Relaxed structures from a DFT study of an N dangling bond (backed by two Si) near the interface of Si3N4 on Si(001)

They can include metastable forms and reference structures, such as a clean host or a free molecule. Learned potentials proposed many of the starting structures, and made any amorphous part.

A reaction's end (H18N72Si163, charge +1, net moment 1 μB), relaxed in r2SCAN:
253
Lattice="11.5491 0 0 0 11.5491 0 0.5542 0.4135 28.1478" pbc="T T T"
N 6.894 3.575 0.028
N 11.439 4.991 0.126
N 6.6 10.625 0.094
H 0.125 5.968 0.263
H 5.351 8.135 0.267
N 4.202 0.206 0.544
N 4.046 3.927 0.461
Si 9.762 0.405 0.8
Si 9.796 8.434 0.902
Si 9.936 4.553 0.978
Si 2.497 3.413 1.131
Si 5.648 3.766 1.19
Si 2.588 11.482 1.203
Si 2.694 7.653 1.418
Si 5.702 11.417 1.387
Si 5.027 7.723 1.862
Si 9.985 2.337 2.229
Si 2.084 5.579 2.387
Si 9.811 6.377 2.408
Si 5.922 5.716 2.542
Si 9.68 10.132 2.492
Si 6.026 1.903 2.573
Si 2.156 9.631 2.59
Si 2.292 1.761 2.695
Si 5.761 9.678 2.903
Si 8.062 2.14 3.732
Si 0.227 2.119 3.79
Si 0.177 5.993 3.752
Si 7.913 6.027 3.787
Si 0.113 9.869 3.796
Si 3.951 5.75 3.902
Si 7.861 9.816 3.944
Si 4.168 1.914 4.045
Si 3.868 9.733 4.204
Si 7.95 4.054 5.133
Si 0.176 0.209 5.216
Si 7.911 0.243 5.225
Si 0.194 4.062 5.15
Si 0.182 7.9 5.159
Si 4.072 3.901 5.317
Si 3.959 7.698 5.322
Si 7.864 7.865 5.254
Si 4.026 0.111 5.494
Si 9.838 4.028 6.542
Si 9.817 0.163 6.611
Si 2.084 4.008 6.579
Si 6.042 4.012 6.573
Si 2.033 7.835 6.623
Si 5.941 7.823 6.603
Si 9.821 7.843 6.562
Si 2.033 0.188 6.692
Si 6.03 0.168 6.685
Si 9.814 2.127 7.938
Si 9.822 5.932 7.945
Si 2.056 2.133 7.998
Si 5.99 2.125 7.987
Si 2.069 5.918 7.965
Si 5.976 5.916 7.965
Si 5.98 9.742 7.978
Si 2.079 9.758 7.982
Si 9.814 9.754 7.96
Si 4.022 2.141 9.303
Si 7.914 2.136 9.331
Si 4.019 5.947 9.291
Si 7.895 5.939 9.317
Si 11.722 5.924 9.339
Si 7.891 9.727 9.344
Si 4.029 9.764 9.31
Si 11.697 2.138 9.354
Si 11.724 9.736 9.355
Si 4.023 0.173 10.599
Si 7.893 0.169 10.609
Si 11.722 0.166 10.63
Si 4.004 4.06 10.681
Si 7.883 4.057 10.719
Si 11.722 4.053 10.742
Si 4.02 7.838 10.7
Si 7.877 7.81 10.742
Si 11.735 7.811 10.747
Si 5.953 0.216 11.926
Si 2.109 0.198 11.958
Si 5.917 4.083 12.044
Si 9.803 11.665 11.967
Si 2.115 4.076 12.096
Si 9.802 4.069 12.09
Si 2.125 7.826 12.121
Si 5.921 7.823 12.1
Si 9.803 7.779 12.106
Si 2.147 2.1 13.348
Si 5.881 2.123 13.309
Si 9.807 2.056 13.261
Si 2.075 9.851 13.329
Si 5.977 9.863 13.275
Si 9.798 9.754 13.351
Si 2.143 5.93 13.599
Si 5.882 5.911 13.558
Si 9.805 5.917 13.589
Si 7.853 2.024 14.523
Si 11.728 2.025 14.589
Si 4.047 10.022 14.57
Si 7.862 9.737 14.673
Si 11.708 9.779 14.712
Si 4.025 2.198 14.787
Si 7.812 5.85 14.914
Si 11.764 5.927 14.984
Si 4.026 5.928 15.113
Si 7.851 11.721 15.911
Si 4.12 8.223 15.97
Si 11.635 11.729 16.014
Si 4.011 0.284 16.118
Si 7.873 3.75 16.066
Si 11.718 3.795 16.088
Si 7.769 7.868 16.142
Si 11.835 7.981 16.242
Si 3.996 3.815 16.566
H 9.605 9.794 17.118
Si 9.678 0.686 17.279
Si 9.798 3.162 17.278
Si 9.736 8.307 17.304
Si 2.356 8.688 17.39
Si 6.029 11.711 17.377
Si 1.988 11.795 17.394
Si 5.905 8.539 17.463
Si 6.176 3.237 17.628
Si 1.807 3.315 17.724
N 6.075 10.145 18.171
N 2.101 10.254 18.249
N 6.285 1.569 18.43
N 1.622 1.648 18.47
N 2.768 7.44 18.536
N 5.654 7.389 18.739
H 6.388 6.69 18.818
N 9.81 4.008 18.865
N 6.657 4.353 18.93
N 1.339 4.529 18.929
H 11.577 7.174 18.881
H 6.796 10.108 18.903
N 4.019 5.11 19.426
Si 4.176 6.843 19.4
N 11.117 9.901 19.431
Si 9.915 11.166 19.398
Si 1.346 7.331 19.521
Si 9.807 8.724 19.61
Si 8.232 4.083 19.664
Si 11.335 4.259 19.755
Si 1.23 10.155 19.781
Si 0.774 1.378 20.041
N 8.736 10.09 20.118
N 10.66 0.887 20.211
Si 6.418 1.709 20.188
Si 5.376 4.322 20.173
Si 2.473 4.895 20.255
H 10.038 1.669 20.391
N 1.619 8.734 20.53
N 7.827 2.633 20.6
N 5.102 2.724 20.668
N 0.512 2.936 20.655
N 1.742 6.333 20.8
H 3.969 10.262 20.831
N 1.578 11.544 20.794
N 9.282 7.769 20.977
N 8.396 5.058 21.082
H 6.109 8.646 21.061
N 4.152 7.181 21.176
N 10.953 5.075 21.266
N 5.987 0.583 21.46
Si 2.569 7.726 21.507
H 6.521 5.801 21.608
Si 8.34 9.224 21.595
N 5.78 5.112 21.659
Si 9.597 6.163 21.682
N 6.61 9.236 21.725
N 3.088 4.381 21.81
N 3.974 10.411 21.842
Si 11.25 3.495 22.041
Si 8.304 3.595 21.986
Si 4.883 1.817 22.122
Si 4.281 5.711 22.206
Si 5.684 10.604 22.228
Si 2.644 11.486 22.208
N 3.171 1.585 22.35
N 9.788 2.777 22.372
H 11.579 8.751 22.462
Si 2.498 3.112 22.832
H 11.005 11.579 22.801
N 11.287 7.96 23.026
N 2.387 8.073 23.089
N 0.814 3.042 23.221
N 8.951 9.541 23.226
N 9.279 6.424 23.415
N 8 3.807 23.704
N 8.234 0.937 23.839
N 5.456 2.071 23.776
Si 9.81 8.093 23.837
N 2.085 10.848 23.786
N 10.878 11.524 23.811
Si 9.111 2.411 23.892
N 4.209 5.95 23.914
Si 1.085 7.42 23.909
N 6.006 10.889 23.942
N 1.346 5.779 24.088
H 4.395 7.93 24.209
Si 9.22 11.062 24.182
Si 2.631 9.25 24.279
Si 6.604 0.927 24.416
N 3.075 3.525 24.378
H 0.583 5.27 24.523
Si 8.393 5.329 24.471
N 4.274 8.855 24.616
Si 2.816 5.203 24.743
Si 11.971 2.74 24.845
Si 0.785 11.534 24.764
N 7.033 6.28 24.883
Si 4.471 2.788 25.04
Si 5.485 5.629 25.013
N 10.261 2.524 25.083
Si 5.55 9.777 25.143
N 1.402 8.427 25.296
N 1.286 1.478 25.526
N 10.106 8.415 25.545
N 5.223 4.127 25.795
N 11.94 4.075 25.917
N 8.799 10.822 25.862
N 9.118 4.931 26.019
N 11.884 10.707 26.141
N 6.634 1.092 26.165
N 3.94 1.631 26.234
N 6.976 8.818 26.165
Si 10.29 3.745 26.255
Si 11.679 9.022 26.253
Si 6.768 7.061 26.432
N 2.807 5.341 26.487
Si 8.86 9.218 26.459
N 5.181 6.521 26.559
N 5.056 10.466 26.627
Si 2.327 1.679 26.905
Si 8.051 0.408 27.006
Si 5.101 0.627 26.961
Si 4.435 5.066 27.065
Si 1.429 4.551 27.157
H 10.217 3.282 27.644
Si 6.303 9.753 27.552
Si 8.587 5.177 27.687
N 7.75 6.65 27.728
Si 12.061 11.026 27.819
N 9.067 1.308 27.941
N 2.103 3.149 27.904
N 11.751 9.215 28.038
N 2.075 11.862 27.974
H 7.8 3.028 28.094
H 8.28 7.487 28.095
H 3.089 8.256 28.098
N 8.985 8.917 28.082

A reaction's end (H18N72Si163, charge +1, net moment 1 μB), relaxed in r2SCAN:
253
Lattice="11.5491 0 0 0 11.5491 0 0.5542 0.4135 28.1478" pbc="T T T"
N 6.869 3.532 0.029
Si 6.566 8.951 0.033
N 11.414 5.02 0.101
N 6.569 10.641 0.126
H 0.103 5.993 0.258
N 4.042 3.929 0.465
N 4.163 0.221 0.574
Si 9.724 0.449 0.794
Si 9.928 4.553 0.972
Si 9.722 8.466 0.959
Si 2.485 3.452 1.139
Si 5.645 3.797 1.21
Si 2.555 11.519 1.233
Si 2.816 7.725 1.324
Si 5.652 11.413 1.409
Si 5.214 7.835 1.539
Si 9.967 2.364 2.224
Si 2.128 5.664 2.345
Si 9.77 6.389 2.378
Si 5.886 5.809 2.506
Si 9.634 10.194 2.49
Si 5.996 1.917 2.578
Si 2.164 9.634 2.579
Si 2.27 1.805 2.709
Si 5.717 9.673 2.93
Si 8.037 2.16 3.729
Si 0.186 6.051 3.698
Si 0.204 2.145 3.79
Si 7.874 6.049 3.77
Si 0.099 9.882 3.768
Si 3.969 5.769 3.888
Si 7.822 9.851 3.955
Si 4.15 1.93 4.055
Si 3.839 9.738 4.22
Si 0.181 4.109 5.115
Si 7.929 4.08 5.12
Si 0.165 7.924 5.145
Si 0.163 0.223 5.199
Si 7.894 0.271 5.231
Si 7.853 7.885 5.244
Si 4.046 3.926 5.305
Si 3.954 7.697 5.319
Si 4.005 0.12 5.498
Si 9.827 4.058 6.519
Si 9.808 0.18 6.604
Si 2.063 4.03 6.566
Si 6.021 4.03 6.562
Si 5.931 7.84 6.601
Si 2.021 7.851 6.611
Si 9.807 7.861 6.554
Si 2.011 0.203 6.689
Si 6.013 0.185 6.687
Si 9.81 2.15 7.92
Si 9.81 5.95 7.938
Si 5.975 2.145 7.982
Si 2.037 2.153 7.988
Si 2.055 5.933 7.959
Si 5.965 5.93 7.961
Si 2.068 9.77 7.976
Si 5.971 9.756 7.977
Si 9.806 9.771 7.954
Si 4.006 2.155 9.294
Si 7.907 2.15 9.318
Si 11.684 2.152 9.35
Si 7.886 5.95 9.313
Si 11.709 5.936 9.336
Si 4.007 5.959 9.286
Si 7.884 9.739 9.341
Si 4.018 9.774 9.305
Si 11.714 9.746 9.352
Si 4.015 0.185 10.592
Si 7.888 0.183 10.603
Si 11.716 0.177 10.624
Si 3.995 4.071 10.678
Si 7.876 4.065 10.714
Si 11.714 4.063 10.739
Si 4.013 7.848 10.697
Si 7.87 7.821 10.739
Si 11.728 7.821 10.746
Si 5.946 0.223 11.921
Si 2.103 0.204 11.955
Si 5.911 4.088 12.04
Si 9.797 11.672 11.965
Si 2.109 4.083 12.094
Si 9.795 4.074 12.089
Si 2.119 7.831 12.121
Si 5.915 7.828 12.097
Si 9.796 7.784 12.107
Si 2.144 2.105 13.346
Si 5.878 2.127 13.307
Si 9.804 2.06 13.263
Si 2.072 9.856 13.327
Si 5.975 9.868 13.273
Si 9.796 9.76 13.351
Si 2.14 5.933 13.599
Si 5.879 5.914 13.557
Si 9.801 5.919 13.591
Si 7.849 2.022 14.526
Si 11.729 2.024 14.591
Si 4.045 10.02 14.572
Si 7.86 9.738 14.674
Si 11.708 9.778 14.714
Si 4.022 2.196 14.788
Si 7.808 5.847 14.917
Si 11.763 5.925 14.985
Si 4.025 5.926 15.114
Si 7.853 11.719 15.917
Si 4.122 8.218 15.971
Si 11.638 11.727 16.016
Si 4.015 0.282 16.119
Si 7.871 3.744 16.073
Si 11.721 3.793 16.093
Si 7.774 7.867 16.142
Si 11.839 7.978 16.244
Si 3.999 3.808 16.57
H 9.608 9.789 17.125
Si 9.683 0.68 17.285
Si 9.801 3.156 17.279
Si 9.741 8.302 17.308
Si 2.361 8.68 17.397
Si 6.03 11.702 17.389
Si 1.993 11.788 17.4
Si 5.909 8.529 17.465
Si 6.178 3.219 17.642
Si 1.812 3.311 17.731
N 6.075 10.133 18.175
N 2.108 10.248 18.254
N 6.286 1.551 18.45
N 1.629 1.641 18.476
N 2.774 7.435 18.547
N 5.661 7.376 18.739
H 6.389 6.669 18.806
N 9.814 3.999 18.867
N 6.658 4.336 18.939
N 1.345 4.527 18.935
H 11.589 7.182 18.9
H 6.791 10.096 18.913
N 4.027 5.099 19.433
Si 4.185 6.833 19.408
N 11.133 9.891 19.439
Si 9.928 11.156 19.405
Si 1.359 7.332 19.543
Si 9.823 8.714 19.615
Si 8.236 4.068 19.666
Si 11.34 4.25 19.755
Si 1.246 10.149 19.794
Si 0.788 1.368 20.05
N 8.749 10.078 20.122
N 10.674 0.874 20.221
Si 6.427 1.685 20.214
Si 5.379 4.302 20.186
Si 2.48 4.892 20.263
H 10.053 1.655 20.403
N 7.837 2.618 20.606
N 1.639 8.733 20.55
N 5.115 2.704 20.694
N 0.516 2.927 20.654
N 1.754 6.332 20.818
N 1.597 11.536 20.806
H 4.01 10.249 20.869
N 9.302 7.76 20.983
N 8.402 5.048 21.081
H 6.128 8.649 21.052
N 4.166 7.173 21.183
N 10.961 5.067 21.265
N 6.002 0.56 21.5
Si 2.588 7.726 21.53
H 6.528 5.794 21.602
Si 8.353 9.214 21.599
N 5.791 5.102 21.664
Si 9.604 6.149 21.678
N 6.628 9.215 21.737
N 3.101 4.373 21.812
N 3.996 10.394 21.881
Si 11.258 3.487 22.042
Si 8.309 3.587 21.988
Si 4.894 1.794 22.15
Si 4.295 5.704 22.212
Si 2.662 11.473 22.228
Si 5.708 10.57 22.288
N 3.18 1.574 22.359
N 9.793 2.774 22.376
H 11.603 8.764 22.485
Si 2.514 3.105 22.833
H 11.036 11.566 22.798
N 11.316 7.97 23.046
N 2.421 8.076 23.116
N 0.829 3.039 23.216
N 8.973 9.537 23.229
N 9.296 6.415 23.413
N 7.999 3.806 23.701
N 5.45 2.032 23.811
Si 9.826 8.081 23.826
N 2.107 10.836 23.805
N 10.901 11.521 23.808
N 8.23 0.941 23.852
Si 9.113 2.411 23.897
N 4.226 5.945 23.917
Si 1.112 7.426 23.93
N 6.059 10.822 24
N 1.364 5.784 24.089
H 4.445 7.92 24.241
Si 9.237 11.078 24.172
Si 2.677 9.245 24.316
Si 6.596 0.88 24.437
N 3.089 3.525 24.374
H 0.598 5.269 24.513
Si 8.396 5.325 24.471
Si 2.831 5.199 24.743
N 4.31 8.82 24.694
Si 11.989 2.74 24.838
Si 0.808 11.536 24.77
N 7.048 6.3 24.884
Si 5.502 5.636 25.017
N 10.281 2.507 25.07
Si 4.475 2.793 25.064
N 1.414 8.428 25.326
Si 5.566 9.769 25.283
N 1.3 1.482 25.532
N 10.105 8.392 25.552
N 5.247 4.134 25.791
N 11.95 4.079 25.905
N 8.821 10.836 25.853
N 9.118 4.887 26.007
N 11.898 10.709 26.145
N 6.588 1.006 26.185
Si 10.307 3.722 26.244
N 3.934 1.727 26.312
N 6.992 8.839 26.282
Si 11.672 9.03 26.257
Si 8.829 9.223 26.348
Si 6.774 7.073 26.442
N 2.819 5.333 26.486
N 4.764 10.574 26.527
N 5.199 6.515 26.572
Si 2.315 1.713 26.933
Si 5.047 0.631 26.995
H 4.042 10.036 26.988
Si 8.013 11.936 27.024
Si 4.448 5.058 27.067
Si 1.423 4.57 27.157
H 10.247 3.263 27.633
Si 8.588 5.085 27.673
N 7.794 6.584 27.692
Si 12.009 11.067 27.821
N 9.046 1.323 27.904
N 2.063 3.175 27.937
H 2.986 8.322 28.043
N 11.613 9.241 28.028
N 2.044 11.881 27.995
H 7.755 2.976 28.113
H 8.392 7.312 28.072
N 8.85 9.002 28.061

A reaction's end (H18N72Si163, charge +1, net moment 1 μB), relaxed in r2SCAN:
253
Lattice="11.5491 0 0 0 11.5491 0 0.5542 0.4135 28.1478" pbc="T T T"
N 6.867 3.533 0.019
N 11.424 5.001 0.109
N 6.62 10.674 0.13
H 0.021 6.003 0.152
N 4.036 3.936 0.47
N 4.179 0.257 0.565
Si 9.737 0.451 0.773
Si 9.736 8.479 0.947
Si 9.928 4.535 0.966
Si 2.487 3.409 1.117
H 4.019 7.827 1.09
Si 5.639 3.773 1.192
Si 2.581 11.509 1.19
Si 2.37 7.686 1.311
Si 5.663 11.436 1.374
Si 5.527 7.842 1.615
Si 9.973 2.356 2.219
Si 2.061 5.587 2.353
Si 9.76 6.381 2.367
Si 5.883 5.747 2.534
Si 9.63 10.201 2.483
Si 6.002 1.914 2.576
Si 2.12 9.668 2.576
Si 2.273 1.776 2.701
Si 5.726 9.735 2.948
Si 8.042 2.163 3.724
Si 0.144 6.033 3.725
Si 0.208 2.139 3.785
Si 7.881 6.045 3.785
Si 11.621 9.892 3.787
Si 3.934 5.789 3.872
Si 4.149 1.929 4.045
Si 7.836 9.859 3.969
Si 3.823 9.716 4.204
Si 0.167 4.091 5.13
Si 7.925 4.071 5.127
Si 0.157 7.922 5.15
Si 0.155 0.231 5.21
Si 7.894 0.281 5.237
Si 7.846 7.887 5.248
Si 4.031 3.931 5.287
Si 3.942 7.695 5.323
Si 3.992 0.115 5.48
Si 9.817 4.052 6.533
Si 9.802 0.183 6.614
Si 2.058 4.03 6.566
Si 6.006 4.033 6.554
Si 2.011 7.848 6.617
Si 5.924 7.838 6.603
Si 9.8 7.86 6.561
Si 2.009 0.201 6.69
Si 6 0.179 6.677
Si 9.801 2.148 7.933
Si 9.805 5.948 7.944
Si 5.96 2.143 7.972
Si 2.035 2.151 7.988
Si 2.049 5.931 7.962
Si 5.958 5.927 7.961
Si 2.063 9.77 7.978
Si 5.964 9.756 7.976
Si 9.8 9.771 7.959
Si 7.892 2.149 9.316
Si 4.001 2.154 9.296
Si 7.879 5.948 9.314
Si 11.705 5.935 9.34
Si 4.002 5.958 9.287
Si 7.876 9.737 9.342
Si 4.013 9.772 9.307
Si 11.682 2.151 9.352
Si 11.71 9.745 9.354
Si 4.011 0.184 10.593
Si 7.88 0.182 10.602
Si 11.713 0.177 10.626
Si 3.991 4.069 10.679
Si 7.869 4.063 10.714
Si 11.712 4.062 10.742
Si 4.01 7.847 10.698
Si 7.865 7.819 10.74
Si 11.725 7.821 10.748
Si 5.941 0.221 11.922
Si 2.1 0.204 11.957
Si 5.907 4.087 12.043
Si 9.792 11.672 11.963
Si 2.107 4.082 12.096
Si 9.79 4.072 12.088
Si 2.116 7.83 12.123
Si 5.912 7.826 12.099
Si 9.792 7.783 12.107
Si 2.143 2.104 13.347
Si 5.875 2.126 13.308
Si 9.802 2.059 13.262
Si 9.794 9.76 13.35
Si 2.07 9.856 13.328
Si 5.973 9.867 13.273
Si 2.139 5.932 13.601
Si 5.877 5.913 13.558
Si 9.799 5.918 13.59
Si 7.847 2.022 14.525
Si 11.727 2.024 14.59
Si 4.044 10.02 14.573
Si 7.859 9.737 14.674
Si 11.706 9.777 14.714
Si 4.021 2.198 14.79
Si 7.808 5.847 14.917
Si 11.762 5.924 14.985
Si 4.024 5.924 15.116
Si 7.855 11.719 15.915
Si 4.123 8.217 15.971
Si 11.637 11.727 16.015
Si 4.016 0.282 16.118
Si 7.873 3.744 16.071
Si 11.723 3.792 16.091
Si 7.776 7.867 16.142
Si 11.84 7.978 16.243
Si 4.001 3.809 16.573
H 9.61 9.789 17.119
Si 9.684 0.681 17.286
Si 9.803 3.157 17.278
Si 9.743 8.303 17.31
Si 2.364 8.68 17.398
Si 6.033 11.704 17.389
Si 1.994 11.788 17.4
Si 5.911 8.529 17.464
Si 6.182 3.22 17.641
Si 1.815 3.311 17.732
N 6.078 10.134 18.172
N 2.109 10.248 18.251
N 6.291 1.553 18.445
N 1.63 1.641 18.472
N 2.778 7.434 18.543
N 5.662 7.375 18.734
H 6.395 6.674 18.81
N 9.817 4.001 18.861
N 6.662 4.338 18.933
N 1.349 4.529 18.932
H 11.594 7.178 18.897
H 6.784 10.097 18.918
N 4.029 5.098 19.427
Si 4.188 6.831 19.408
N 11.136 9.894 19.435
Si 9.931 11.157 19.407
Si 1.363 7.33 19.542
Si 9.827 8.717 19.616
Si 8.239 4.071 19.664
Si 11.344 4.251 19.752
Si 1.25 10.15 19.795
Si 0.792 1.368 20.053
N 8.753 10.079 20.12
N 10.677 0.876 20.219
Si 6.43 1.686 20.214
Si 5.382 4.301 20.181
Si 2.485 4.889 20.264
H 10.057 1.656 20.411
N 1.642 8.731 20.545
N 7.839 2.623 20.603
N 0.52 2.929 20.649
N 5.116 2.704 20.686
N 1.762 6.331 20.816
N 1.602 11.536 20.805
H 4.032 10.291 20.852
N 9.307 7.761 20.98
H 6.133 8.661 21.046
N 8.408 5.052 21.075
N 4.173 7.17 21.18
N 10.967 5.071 21.259
N 6.006 0.562 21.492
Si 2.596 7.729 21.529
H 6.53 5.8 21.59
Si 8.356 9.215 21.601
N 5.799 5.102 21.655
Si 9.61 6.152 21.675
N 6.632 9.218 21.738
N 3.108 4.369 21.81
N 4.005 10.397 21.868
Si 11.265 3.491 22.038
Si 8.312 3.593 21.986
Si 4.901 1.796 22.15
Si 4.302 5.697 22.211
Si 2.671 11.466 22.233
Si 5.716 10.577 22.299
N 3.186 1.572 22.359
N 9.799 2.783 22.37
H 11.622 8.76 22.478
Si 2.523 3.101 22.838
H 11.052 11.561 22.79
N 11.332 7.967 23.04
N 2.43 8.082 23.111
N 0.835 3.04 23.21
N 8.987 9.537 23.225
N 9.303 6.418 23.41
N 8.008 3.814 23.699
N 8.241 0.945 23.833
N 5.464 2.05 23.801
Si 9.843 8.083 23.817
N 2.114 10.825 23.803
N 10.911 11.523 23.799
Si 9.117 2.415 23.891
N 4.235 5.931 23.911
Si 1.13 7.427 23.926
H 4.577 8.08 23.97
N 6.064 10.839 23.995
N 1.377 5.783 24.08
Si 9.244 11.086 24.159
Si 2.711 9.235 24.331
Si 6.606 0.888 24.436
N 3.091 3.519 24.383
H 0.608 5.266 24.491
Si 8.4 5.332 24.469
N 4.352 8.824 24.617
Si 2.843 5.197 24.738
Si 11.994 2.735 24.83
Si 0.817 11.526 24.761
N 7.055 6.306 24.891
Si 5.503 5.653 25.022
N 10.284 2.513 25.067
Si 4.489 2.787 25.067
N 1.44 8.417 25.331
Si 5.497 9.835 25.322
N 1.298 1.474 25.523
N 10.136 8.389 25.543
N 5.245 4.144 25.794
N 8.844 10.847 25.841
N 11.959 4.078 25.894
N 9.127 4.896 26.008
N 11.902 10.703 26.142
N 6.614 1.054 26.176
Si 10.317 3.729 26.237
N 3.949 1.697 26.291
N 7.042 8.834 26.296
Si 11.699 9.024 26.251
Si 8.862 9.229 26.325
Si 6.79 7.084 26.447
N 2.822 5.342 26.486
N 5.214 6.522 26.591
N 4.771 10.494 26.618
Si 5.042 0.533 26.949
Si 2.336 1.697 26.904
Si 8.026 0.42 26.992
Si 1.432 4.564 27.145
Si 4.452 5.066 27.065
H 10.263 3.279 27.631
Si 8.589 5.088 27.67
N 7.802 6.588 27.714
Si 12.03 11.069 27.811
N 9.072 1.343 27.884
N 2.074 3.166 27.917
H 8.431 7.321 28.038
H 2.755 8.25 27.993
N 8.891 9.023 28.041
N 11.655 9.229 28.038
N 2.038 11.898 27.994
H 7.746 2.977 28.079
Si 7.15 9.41 28.089
